Relaxed surfaces of In13Cd2Pt8LiCs (P4/nmm)

Miller indices refer to the conventional cell with roughly a = 4.5 Å, c = 53.3 Å. A slab's termination, or an adsorbate's site, needn't be the most stable one. Unless it was free, the lattice is the bulk crystal's, which may come from another functional.

A (001) slab with Cd8Cs2In12Li2Pt10 beyond the crystal's formula (Cd12Cs4In38Li4Pt26), relaxed in r2SCAN+rVV10:
84
Lattice="4.5205 0 0 0 4.5205 0 0 0 104.0924" pbc="T T F"
Cd 0 0 8.269
Cd 2.26 2.26 8.269
Pt 2.26 0 9.793
In 0 0 11.416
In 2.26 2.26 11.416
Pt 0 2.26 12.981
In 0 0 14.572
In 2.26 2.26 14.572
Pt 2.26 0 16.189
In 0 0 17.728
In 2.26 2.26 17.728
Li 2.26 0 19.432
Pt 0 2.26 19.36
Cd 0 0 21.069
Cd 2.26 2.26 21.069
Pt 2.26 0 22.584
Cs 0 2.26 24.143
Cs 2.26 0 26.587
Pt 0 2.26 28.148
Cd 0 0 29.662
Cd 2.26 2.26 29.662
Li 0 2.26 31.299
Pt 2.26 0 31.376
In 0 0 33.008
In 2.26 2.26 33.008
Pt 0 2.26 34.551
In 0 0 36.163
In 2.26 2.26 36.163
Pt 2.26 0 37.758
In 0 0 39.333
In 2.26 2.26 39.333
Pt 0 2.26 40.924
In 0 0 42.516
In 2.26 2.26 42.516
Pt 2.26 0 44.101
In 0 0 45.691
In 2.26 2.26 45.691
Pt 0 2.26 47.279
In 0 0 48.866
In 2.26 2.26 48.866
Pt 2.26 0 50.458
In 0 0 52.046
In 2.26 2.26 52.046
Pt 0 2.26 53.635
In 0 0 55.227
In 2.26 2.26 55.227
Pt 2.26 0 56.814
In 0 0 58.402
In 2.26 2.26 58.402
Pt 0 2.26 59.991
In 0 0 61.577
In 2.26 2.26 61.577
Pt 2.26 0 63.168
In 0 0 64.759
In 2.26 2.26 64.759
Pt 0 2.26 66.334
In 0 0 67.929
In 2.26 2.26 67.929
Pt 2.26 0 69.542
In 0 0 71.085
In 2.26 2.26 71.085
Pt 0 2.26 72.717
Li 2.26 0 72.793
Cd 0 0 74.431
Cd 2.26 2.26 74.431
Pt 2.26 0 75.944
Cs 0 2.26 77.506
Cs 2.26 0 79.95
Pt 0 2.26 81.509
Cd 0 0 83.024
Cd 2.26 2.26 83.024
Pt 2.26 0 84.733
Li 0 2.26 84.66
In 0 0 86.364
In 2.26 2.26 86.364
Pt 0 2.26 87.903
In 0 0 89.52
In 2.26 2.26 89.52
Pt 2.26 0 91.112
In 0 0 92.676
In 2.26 2.26 92.676
Pt 0 2.26 94.3
Cd 0 0 95.824
Cd 2.26 2.26 95.824

A (001) slab with Cd8Cs2In8Li2Pt8 beyond the crystal's formula (Cd12Cs4In34Li4Pt24), relaxed in r2SCAN+rVV10:
78
Lattice="4.5205 0 0 0 4.5205 0 0 0 97.7255" pbc="T T F"
Cd 0 0 8.252
Cd 2.26 2.26 8.252
Pt 0 2.26 9.756
In 0 0 11.388
In 2.26 2.26 11.388
Pt 2.26 0 12.992
In 0 0 14.531
In 2.26 2.26 14.531
Li 2.26 0 16.231
Pt 0 2.26 16.168
Cd 0 0 17.872
Cd 2.26 2.26 17.872
Pt 2.26 0 19.395
Cs 0 2.26 20.944
Cs 2.26 0 23.392
Pt 0 2.26 24.958
Cd 0 0 26.472
Cd 2.26 2.26 26.472
Li 0 2.26 28.109
Pt 2.26 0 28.187
In 0 0 29.819
In 2.26 2.26 29.819
Pt 0 2.26 31.363
In 0 0 32.975
In 2.26 2.26 32.975
Pt 2.26 0 34.57
In 0 0 36.146
In 2.26 2.26 36.146
Pt 0 2.26 37.737
In 0 0 39.329
In 2.26 2.26 39.329
Pt 2.26 0 40.915
In 0 0 42.505
In 2.26 2.26 42.505
Pt 0 2.26 44.094
In 0 0 45.681
In 2.26 2.26 45.681
Pt 2.26 0 47.274
In 0 0 48.863
In 2.26 2.26 48.863
Pt 0 2.26 50.452
In 0 0 52.044
In 2.26 2.26 52.044
Pt 2.26 0 53.632
In 0 0 55.22
In 2.26 2.26 55.22
Pt 0 2.26 56.81
In 0 0 58.396
In 2.26 2.26 58.396
Pt 2.26 0 59.988
In 0 0 61.58
In 2.26 2.26 61.58
Pt 0 2.26 63.155
In 0 0 64.751
In 2.26 2.26 64.751
Pt 2.26 0 66.363
In 0 0 67.907
In 2.26 2.26 67.907
Pt 0 2.26 69.539
Li 2.26 0 69.616
Cd 0 0 71.254
Cd 2.26 2.26 71.254
Pt 2.26 0 72.767
Cs 0 2.26 74.334
Cs 2.26 0 76.782
Pt 0 2.26 78.331
Cd 0 0 79.854
Cd 2.26 2.26 79.854
Li 0 2.26 81.495
Pt 2.26 0 81.558
In 0 0 83.194
In 2.26 2.26 83.194
Pt 0 2.26 84.733
In 0 0 86.337
In 2.26 2.26 86.337
Pt 2.26 0 87.97
Cd 0 0 89.474
Cd 2.26 2.26 89.474

A (001) slab with Cs2In26Li2Pt12 beyond the crystal's formula (Cd12Cs8In104Li8Pt60), relaxed in r2SCAN+rVV10:
192
Lattice="4.5205 0 0 0 9.041 0 0 0 120.7039" pbc="T T F"
Cs 0 3.845 8.006
Cs 0 8.739 9.997
Cd 2.26 2.738 11.421
Cd 0 4.551 11.467
Li 2.26 6.084 11.82
Li 2.26 0.03 12.895
Pt 0 2.145 12.972
Pt 0 6.81 13.03
In 0 4.481 14.541
In 2.26 2.282 14.584
In 2.26 6.755 14.593
In 0 9.024 14.608
Pt 2.26 4.515 16.149
Pt 2.26 9.04 16.167
In 0 4.518 17.746
In 2.26 6.777 17.75
In 2.26 2.257 17.754
In 0 9.039 17.755
Pt 0 2.261 19.343
Pt 0 6.775 19.339
In 2.26 2.257 20.927
In 0 4.519 20.934
In 2.26 6.773 20.93
In 0 9.036 20.927
Pt 2.26 4.514 22.527
Pt 2.26 9.036 22.517
In 2.26 2.253 24.117
In 0 4.513 24.115
In 2.26 6.776 24.116
In 0 9.036 24.114
Pt 0 2.252 25.706
Pt 0 6.776 25.703
In 2.26 2.254 27.294
In 0 4.515 27.294
In 2.26 6.775 27.294
In 0 9.034 27.295
Pt 2.26 4.515 28.884
Pt 2.26 9.035 28.886
In 2.26 2.255 30.472
In 0 4.515 30.473
In 2.26 6.773 30.473
In 0 9.035 30.473
Pt 0 2.255 32.064
Pt 0 6.774 32.065
In 2.26 2.254 33.654
In 0 4.514 33.653
In 2.26 6.775 33.654
In 0 9.036 33.653
Pt 2.26 4.515 35.243
Pt 2.26 9.035 35.241
In 2.26 2.254 36.834
In 0 4.515 36.834
In 2.26 6.776 36.834
In 0 9.035 36.834
Pt 0 2.255 38.422
Pt 0 6.775 38.422
In 2.26 2.255 40.011
In 0 4.515 40.011
In 2.26 6.775 40.011
In 0 9.036 40.011
Pt 2.26 4.516 41.601
Pt 2.26 9.036 41.601
In 2.26 2.255 43.187
In 0 4.516 43.186
In 2.26 6.776 43.187
In 0 9.036 43.186
Pt 0 2.255 44.778
Pt 0 6.776 44.778
In 2.26 2.256 46.37
In 0 4.516 46.37
In 2.26 6.776 46.37
In 0 9.036 46.37
Pt 2.26 4.516 47.947
Pt 2.26 9.037 47.947
In 2.26 2.256 49.543
In 0 4.517 49.543
In 2.26 6.776 49.543
In 0 9.037 49.543
Pt 0 2.256 51.156
Pt 0 6.777 51.156
In 2.26 2.257 52.701
In 0 4.517 52.701
In 2.26 6.777 52.7
In 0 9.037 52.701
Pt 2.26 4.517 54.333
Pt 2.26 9.038 54.333
Li 0 2.256 54.41
Li 0 6.777 54.41
Cd 2.26 2.257 56.048
Cd 0 4.517 56.048
Cd 2.26 6.778 56.048
Cd 0 9.038 56.048
Pt 0 2.257 57.562
Pt 0 6.778 57.562
Cs 2.26 4.519 59.125
Cs 2.26 9.039 59.125
Cs 0 2.262 61.579
Cs 0 6.782 61.579
Pt 2.26 0.003 63.142
Pt 2.26 4.523 63.142
Cd 0 0.003 64.656
Cd 2.26 2.263 64.656
Cd 0 4.524 64.656
Cd 2.26 6.784 64.656
Li 2.26 0.004 66.294
Li 2.26 4.524 66.294
Pt 0 2.263 66.371
Pt 0 6.784 66.371
In 0 0.003 68.003
In 2.26 2.264 68.003
In 0 4.524 68.003
In 2.26 6.784 68.003
Pt 2.26 0.004 69.548
Pt 2.26 4.524 69.548
In 0 0.004 71.161
In 2.26 2.264 71.161
In 0 4.525 71.161
In 2.26 6.784 71.161
Pt 0 2.264 72.757
Pt 0 6.785 72.757
In 0 0.004 74.334
In 2.26 2.265 74.334
In 0 4.525 74.334
In 2.26 6.785 74.334
Pt 2.26 0.005 75.926
Pt 2.26 4.525 75.926
In 0 0.005 77.517
In 2.26 2.265 77.518
In 0 4.526 77.517
In 2.26 6.786 77.518
Pt 0 2.265 79.103
Pt 0 6.786 79.103
In 0 0.005 80.693
In 2.26 2.265 80.693
In 0 4.526 80.693
In 2.26 6.786 80.693
Pt 2.26 0.006 82.282
Pt 2.26 4.526 82.281
In 0 0.007 83.87
In 2.26 2.266 83.87
In 0 4.525 83.87
In 2.26 6.786 83.87
Pt 0 2.266 85.463
Pt 0 6.787 85.461
In 0 0.006 87.05
In 2.26 2.266 87.051
In 0 4.526 87.05
In 2.26 6.787 87.051
Pt 2.26 0.005 88.64
Pt 2.26 4.527 88.639
In 0 0.005 90.232
In 2.26 2.267 90.231
In 0 4.528 90.231
In 2.26 6.786 90.231
Pt 0 2.266 91.818
Pt 0 6.787 91.82
In 0 0.006 93.41
In 2.26 2.267 93.409
In 0 4.526 93.41
In 2.26 6.786 93.41
Pt 2.26 0.008 94.998
Pt 2.26 4.525 95.001
In 0 0.007 96.587
In 2.26 2.265 96.59
In 0 4.525 96.588
In 2.26 6.788 96.589
Pt 0 2.266 98.187
Pt 0 6.787 98.177
In 0 0.003 99.777
In 2.26 2.266 99.777
In 0 4.528 99.774
In 2.26 6.782 99.77
Pt 2.26 -0.001 101.361
Pt 2.26 4.527 101.365
In 0 0.003 102.95
In 2.26 2.262 102.949
In 0 4.524 102.954
In 2.26 6.783 102.958
Pt 0 2.261 104.537
Pt 0 6.786 104.555
In 2.26 2.277 106.096
In 0 4.546 106.11
In 0 9.02 106.12
In 2.26 6.82 106.163
Pt 2.26 0.116 107.732
Pt 2.26 4.491 107.674
Li 0 2.23 107.809
Li 0 5.217 108.884
Cd 2.26 6.75 109.237
Cd 0 8.563 109.283
Cs 2.26 2.562 110.707
Cs 2.26 7.456 112.698

A (001) slab with Cs2In26Li2Pt12 beyond the crystal's formula (Cd12Cs8In104Li8Pt60), relaxed in r2SCAN+rVV10:
192
Lattice="6.3929 0 0 0 6.3929 0 0 0 120.7039" pbc="T T F"
Cs 1.573 6.113 7.735
Cs 4.761 3.077 9.775
Cd 0.064 6.356 11.358
Cd 3.098 6.365 11.364
Li 1.559 2.304 12.187
Li 4.783 4.61 12.902
Pt 4.784 1.465 12.995
Pt 1.583 4.749 13.028
In 0.002 3.079 14.549
In 3.164 3.077 14.542
In 0.016 6.343 14.604
In 3.153 6.343 14.602
Pt 4.78 4.716 16.081
Pt 1.585 1.529 16.184
In 3.195 3.138 17.731
In 6.367 3.138 17.732
In 3.198 6.312 17.746
In 6.364 6.312 17.746
Pt 4.781 1.532 19.334
Pt 1.585 4.725 19.329
In 3.186 3.132 20.918
In 6.377 3.132 20.918
In 3.184 6.324 20.922
In 6.379 6.325 20.922
Pt 1.585 1.533 22.51
Pt 4.782 4.731 22.52
In 3.182 3.134 24.104
In 6.383 3.134 24.104
In 3.185 6.332 24.105
In 6.38 6.332 24.105
Pt 4.783 1.54 25.694
Pt 1.586 4.735 25.692
In 3.186 3.141 27.283
In 6.38 3.14 27.283
In 3.182 6.337 27.282
In 6.384 6.337 27.282
Pt 1.587 1.546 28.873
Pt 4.784 4.743 28.87
In 3.184 3.148 30.46
In 6.384 3.148 30.46
In 3.188 6.344 30.46
In 6.381 6.344 30.46
Pt 4.785 1.553 32.048
Pt 1.588 4.749 32.05
In 3.189 3.154 33.639
In 6.382 3.153 33.639
In 3.186 6.35 33.639
In 6.385 6.351 33.639
Pt 1.589 1.559 35.226
Pt 4.786 4.755 35.227
In 3.187 3.159 36.818
In 6.386 3.16 36.818
In 3.19 6.356 36.818
In 6.383 6.356 36.818
Pt 4.787 1.564 38.407
Pt 1.591 4.761 38.407
In 3.191 3.166 39.997
In 6.385 3.165 39.997
In 3.188 6.361 39.996
In 6.388 6.362 39.997
Pt 1.592 1.57 41.59
Pt 4.789 4.766 41.591
In 3.19 3.17 43.178
In 6.389 3.171 43.178
In 3.192 6.367 43.178
In 6.386 6.366 43.178
Pt 4.79 1.575 44.766
Pt 1.594 4.771 44.766
In 3.194 3.175 46.358
In 6.388 3.175 46.358
In 3.191 6.371 46.358
In 6.39 6.372 46.358
Pt 1.595 1.578 47.933
Pt 4.792 4.775 47.933
In 3.193 3.178 49.535
In 6.392 3.179 49.535
In 3.195 6.375 49.536
In 6.39 6.374 49.536
Pt 4.793 1.582 51.148
Pt 1.597 4.778 51.148
In 3.196 3.181 52.693
In 6.392 3.181 52.693
In -0.001 6.378 52.693
In 3.195 6.377 52.693
Pt 1.598 1.583 54.328
Pt 4.794 4.78 54.328
Li 4.794 1.583 54.409
Li 1.598 4.78 54.409
Cd 0 3.182 56.051
Cd 3.196 3.182 56.051
Cd 0 6.378 56.051
Cd 3.197 6.378 56.051
Pt 4.795 1.584 57.56
Pt 1.598 4.781 57.56
Cs 1.6 1.585 59.13
Cs 4.797 4.781 59.13
Cs 4.801 1.587 61.575
Cs 1.604 4.783 61.575
Pt 1.606 1.586 63.146
Pt 4.802 4.783 63.146
Cd 0.008 3.185 64.654
Cd 3.205 3.184 64.654
Cd 0.008 6.381 64.654
Cd 3.204 6.381 64.654
Li 1.606 1.586 66.296
Li 4.803 4.782 66.296
Pt 4.803 1.586 66.377
Pt 1.606 4.782 66.376
In 0.009 3.184 68.012
In 3.204 3.184 68.012
In 0.008 6.38 68.012
In 3.205 6.38 68.012
Pt 1.607 1.585 69.557
Pt 4.803 4.781 69.557
In 0.008 3.182 71.169
In 3.206 3.182 71.169
In 0.009 6.378 71.169
In 3.204 6.378 71.169
Pt 4.804 1.582 72.771
Pt 1.607 4.779 72.772
In 0.01 3.179 74.346
In 3.205 3.18 74.346
In 0.008 6.376 74.347
In 3.207 6.376 74.346
Pt 1.608 1.58 75.939
Pt 4.804 4.776 75.939
In 0.008 3.176 77.527
In 3.207 3.176 77.527
In 0.011 6.372 77.527
In 3.205 6.372 77.527
Pt 4.804 1.576 79.114
Pt 1.608 4.772 79.114
In 0.011 3.172 80.708
In 3.205 3.172 80.708
In 0.008 6.368 80.708
In 3.207 6.368 80.708
Pt 1.608 1.571 82.297
Pt 4.805 4.768 82.297
In 0.009 3.167 83.886
In 3.208 3.167 83.886
In 0.011 6.363 83.886
In 3.205 6.364 83.886
Pt 4.805 1.566 85.477
Pt 1.609 4.763 85.477
In 0.012 3.162 87.064
In 3.206 3.162 87.064
In 0.01 6.359 87.065
In 3.208 6.359 87.065
Pt 1.609 1.562 88.655
Pt 4.806 4.758 88.654
In 0.009 3.158 90.244
In 3.209 3.157 90.244
In 0.012 6.353 90.244
In 3.206 6.354 90.244
Pt 4.806 1.556 91.831
Pt 1.61 4.753 91.833
In 0.013 3.151 93.421
In 3.207 3.152 93.42
In 0.009 6.348 93.421
In 3.211 6.348 93.421
Pt 1.61 1.551 95.009
Pt 4.807 4.746 95.011
In 0.011 3.147 96.599
In 3.211 3.146 96.599
In 0.013 6.344 96.598
In 3.208 6.344 96.597
Pt 4.808 1.546 98.193
Pt 1.611 4.744 98.183
In 0.015 3.145 99.785
In 3.208 3.146 99.784
In 0.014 6.339 99.781
In 3.208 6.338 99.78
Pt 1.612 1.547 101.368
Pt 4.808 4.74 101.374
In 0.027 3.154 102.973
In 3.197 3.154 102.969
In 0.029 6.327 102.956
In 3.195 6.328 102.956
Pt 4.811 1.546 104.518
Pt 1.609 4.732 104.622
In 3.226 3.098 106.146
In 3.243 6.36 106.097
In 6.381 6.362 106.101
In 6.386 3.09 106.172
Pt 1.627 1.483 107.709
Pt 4.805 4.769 107.672
Li 1.62 4.63 107.8
Li 4.714 2.335 108.529
Cd 6.311 0.008 109.328
Cd 3.285 6.368 109.352
Cs 1.542 3.107 110.927
Cs 4.772 6.158 112.973
